Relaxed crystal structures

MgAg4Bi2 (R-3m), relaxed in r2SCAN+rVV10:
{"group": "R-3m", "cell": {"a": 4.788, "c": 22.727}, "sites": [["Mg", "3a", 0, 0, 0], ["Ag", "6c", 0, 0, 0.142], ["Ag", "6c", 0, 0, 0.4392], ["Bi", "6c", 0, 0, 0.2727]]}

MgAg4 (I4/m), relaxed in r2SCAN+rVV10:
{"group": "I4/m", "cell": {"a": 6.461, "c": 4.099}, "sites": [["Mg", "2a", 0, 0, 0], ["Ag", "8h", 0.2001, 0.4001, 0]]}

MgAg4Bi2 (P3), relaxed in r2SCAN+rVV10:
{"group": "P3", "cell": {"a": 5.019, "c": 7.936}, "sites": [["Ag", "3d", 0.3303, -0.0014, 0], ["Bi", "1b", "1/3", "2/3", 0.3152], ["Mg", "1c", "2/3", "1/3", 0.3029], ["Ag", "1b", "1/3", "2/3", 0.7028], ["Bi", "1c", "2/3", "1/3", 0.6969]]}

MgAg4Bi2 (C2/m), relaxed in r2SCAN+rVV10:
{"group": "C2/m", "cell": {"a": 136.139, "b": 4.671, "c": 4.972, "beta": 91.55}, "sites": [["Ag", "4i", 0.25, 0, 0.17], ["Mg", "4i", 0.7606, 0, 0.3411], ["Ag", "4i", 0.2608, 0, 0.6803], ["Ag", "4i", 0.7715, 0, 0.8505], ["Ag", "4i", 0.2714, 0, 0.1881], ["Ag", "4i", 0.7822, 0, 0.3557], ["Ag", "4i", 0.2822, 0, 0.6928], ["Ag", "4i", 0.7929, 0, 0.8632], ["Mg", "4i", 0.2929, 0, 0.2009], ["Ag", "4i", 0.8036, 0, 0.3718], ["Ag", "4i", 0.3036, 0, 0.7088], ["Ag", "4i", 0.8143, 0, 0.8831], ["Ag", "4i", 0.3144, 0, 0.2213], ["Mg", "4i", 0.8252, 0, 0.3904], ["Ag", "4i", 0.325, 0, 0.7303], ["Ag", "4i", 0.8358, 0, 0.8953], ["Ag", "4i", 0.3359, 0, 0.2369], ["Ag", "4i", 0.8466, 0, 0.4026], ["Mg", "4i", 0.3463, 0, 0.7431], ["Ag", "4i", 0.8572, 0, 0.9129], ["Ag", "4i", 0.3573, 0, 0.2513], ["Ag", "4i", 0.8682, 0, 0.4254], ["Ag", "4i", 0.3678, 0, 0.7602], ["Mg", "4i", 0.8784, 0, 0.9263], ["Ag", "4i", 0.3785, 0, 0.271], ["Bi", "4i", 0.8921, 0, 0.4415], ["Bi", "4i", 0.395, 0, 0.907], ["Bi", "4i", 0.4174, 0, 1.1444], ["Bi", "4i", 0.9175, 0, 0.5521], ["Bi", "4i", 0.9403, 0, 0.6168], ["Bi", "4i", 0.441, 0, 1.0231], ["Bi", "4i", 0.4643, 0, 1.0921], ["Bi", "4i", 0.9649, 0, 0.496], ["Bi", "4i", 0.9877, 0, 0.5647], ["Bi", "4i", 0.4884, 0, 0.9694]]}

MgAg4Bi2 (P-3), relaxed in r2SCAN+rVV10:
{"group": "P-3", "cell": {"a": 4.9, "c": 84.869}, "sites": [["Mg", "1a", 0, 0, 0], ["Ag", "2d", "1/3", "2/3", -0.0001], ["Ag", "6g", 0.3331, -0.0006, 0.0281], ["Ag", "6g", 0.6673, 0.0004, 0.0564], ["Ag", "2c", 0, 0, 0.0846], ["Ag", "2d", "1/3", "2/3", 0.0844], ["Ag", "2d", "1/3", "2/3", 0.9154], ["Ag", "6g", 0.3335, -0.0008, 0.1127], ["Ag", "6g", 0.6681, 0.0014, 0.1409], ["Ag", "2c", 0, 0, 0.1692], ["Ag", "2d", "1/3", "2/3", 0.1686], ["Ag", "2d", "1/3", "2/3", 0.8307], ["Ag", "6g", 0.3336, -0.0012, 0.1973], ["Mg", "2c", 0, 0, 0.2246], ["Bi", "2d", "1/3", "2/3", 0.23], ["Mg", "2d", "1/3", "2/3", 0.7499], ["Bi", "2c", 0, 0, 0.2676], ["Mg", "2d", "1/3", "2/3", 0.28], ["Mg", "2c", 0, 0, 0.3034], ["Bi", "2d", "1/3", "2/3", 0.3146], ["Mg", "2d", "1/3", "2/3", 0.6668], ["Bi", "2c", 0, 0, 0.3505], ["Bi", "2d", "1/3", "2/3", 0.3695], ["Bi", "2d", "1/3", "2/3", 0.6091], ["Bi", "2c", 0, 0, 0.4091], ["Bi", "2d", "1/3", "2/3", 0.4308], ["Bi", "2d", "1/3", "2/3", 0.5512], ["Bi", "2c", 0, 0, 0.4709], ["Bi", "2d", "1/3", "2/3", 0.4887]]}

MgAg4Bi2 (P-1), relaxed in r2SCAN+rVV10:
{"group": "P-1", "cell": {"a": 6.512, "b": 6.498, "c": 36.403, "alpha": 89.98, "beta": 94.6, "gamma": 89.35}, "sites": [["Mg", "2i", 0.2628, 0.2498, 0.028], ["Ag", "2i", 0.4628, 0.6502, 0.028], ["Ag", "2i", 0.8622, 0.4503, 0.028], ["Ag", "2i", 0.0622, 0.849, 0.0279], ["Ag", "2i", 0.663, 0.0493, 0.0279], ["Mg", "2i", 0.788, 0.7493, 0.0841], ["Ag", "2i", 0.9878, 0.149, 0.0837], ["Ag", "2i", 0.3879, 0.9495, 0.0838], ["Ag", "2i", 0.5875, 0.3491, 0.0838], ["Ag", "2i", 0.1877, 0.549, 0.0838], ["Mg", "2i", 0.3128, 0.2488, 0.1398], ["Ag", "2i", 0.5122, 0.6486, 0.1396], ["Ag", "2i", 0.9132, 0.4476, 0.1396], ["Ag", "2i", 0.1139, 0.8487, 0.1397], ["Ag", "2i", 0.7126, 0.0496, 0.1397], ["Mg", "2i", 0.8375, 0.7474, 0.1944], ["Ag", "2i", 0.04, 0.1483, 0.1959], ["Ag", "2i", 0.4388, 0.9505, 0.1959], ["Ag", "2i", 0.6362, 0.3489, 0.196], ["Ag", "2i", 0.2379, 0.5457, 0.196], ["Mg", "2i", 0.3622, 0.2472, 0.2539], ["Ag", "2i", 0.5641, 0.6532, 0.251], ["Ag", "2i", 0.9576, 0.4477, 0.2514], ["Ag", "2i", 0.1623, 0.8421, 0.2505], ["Ag", "2i", 0.768, 0.0478, 0.2506], ["Bi", "2i", 0.6911, 0.4369, 0.3209], ["Bi", "2i", 0.0954, 0.0512, 0.3204], ["Bi", "2i", 0.2115, 0.5518, 0.32], ["Bi", "2i", 0.589, 0.9567, 0.3201], ["Bi", "2i", 0.2217, 1.0187, 0.4119], ["Bi", "2i", 0.7294, 0.5126, 0.4118], ["Bi", "2i", 0.6923, -0.016, 0.4115], ["Bi", "2i", 0.199, 0.4891, 0.4116], ["Bi", "2i", 0.2357, -0.01, 0.5], ["Bi", "2i", 0.7353, 0.4818, 0.5004]]}

MgAg4Bi2 (P42/mnm), relaxed in r2SCAN+rVV10:
{"group": "P4_2/mnm", "cell": {"a": 7.838, "c": 5.11}, "sites": [["Mg", "2b", 0, 0, 0.5], ["Ag", "8i", 0.152, 0.4163, 0], ["Bi", "4g", 0.1985, 0.8015, 0]]}

MgAg4Bi2 (C2/m), no spin, relaxed in r2SCAN+rVV10:
{"group": "C2/m", "cell": {"a": 53.598, "b": 4.687, "c": 4.975, "beta": 95.23}, "sites": [["Ag", "4i", 0.7638, 0, 0.5933], ["Ag", "4i", 0.2638, 0, 0.9332], ["Ag", "4i", 0.7907, 0, 0.1211], ["Mg", "4i", 0.2909, 0, 0.4619], ["Ag", "4i", 0.8182, 0, 0.652], ["Ag", "4i", 0.3183, 0, -0.0088], ["Ag", "4i", 0.8457, 0, 0.1828], ["Ag", "4i", 0.3453, 0, 0.5191], ["Mg", "4i", 0.8725, 0, 0.7024], ["Ag", "4i", 0.3722, 0, 0.048], ["Bi", "4i", 0.9073, 0, 0.242], ["Bi", "4i", 0.4141, 0, 0.7115], ["Bi", "4i", 0.4711, 0, 0.0378], ["Bi", "4i", 0.9711, 0, 0.447]]}

MgAg4 (P21/m), relaxed in r2SCAN+rVV10:
{"group": "P2_1/m", "cell": {"a": 7.648, "b": 4.722, "c": 5.007, "beta": 108.82}, "sites": [["Ag", "2e", -0.0002, 0.25, 0.832], ["Mg", "2e", 0.1981, 0.25, 0.4341], ["Ag", "2e", 0.3998, 0.25, 0.0353], ["Ag", "2e", 0.6001, 0.25, 0.6317], ["Ag", "2e", 0.7985, 0.25, 0.2294]]}

MgAg4Bi2 (C2/c), relaxed in r2SCAN+rVV10:
{"group": "C2/c", "cell": {"a": 71.544, "b": 4.26, "c": 8.221, "beta": 94.58}, "sites": [["Mg", "8f", 0.1108, 0.0046, 0.0292], ["Mg", "8f", 0.1672, 0.4997, 0.8176], ["Ag", "8f", 0.1395, 0, 0.7985], ["Ag", "8f", 0.1394, 0.4963, 0.5487], ["Ag", "8f", 0.1673, 0.0022, 0.0679], ["Ag", "8f", 0.1949, 0.4993, 0.5869], ["Ag", "8f", 0.1949, 0.0002, 0.3372], ["Ag", "8f", 0.2223, 0.0003, 0.106], ["Ag", "8f", 0.2227, 0.5002, 0.3561], ["Ag", "8f", 0.25, 0.0002, 0.3751], ["Bi", "8f", 0.0115, 0.2502, 0.0944], ["Bi", "8f", 0.0452, 0.2692, 0.8168], ["Bi", "8f", 0.068, 0.2298, 0.5075], ["Bi", "8f", 0.1069, 0.4932, 0.2774]]}
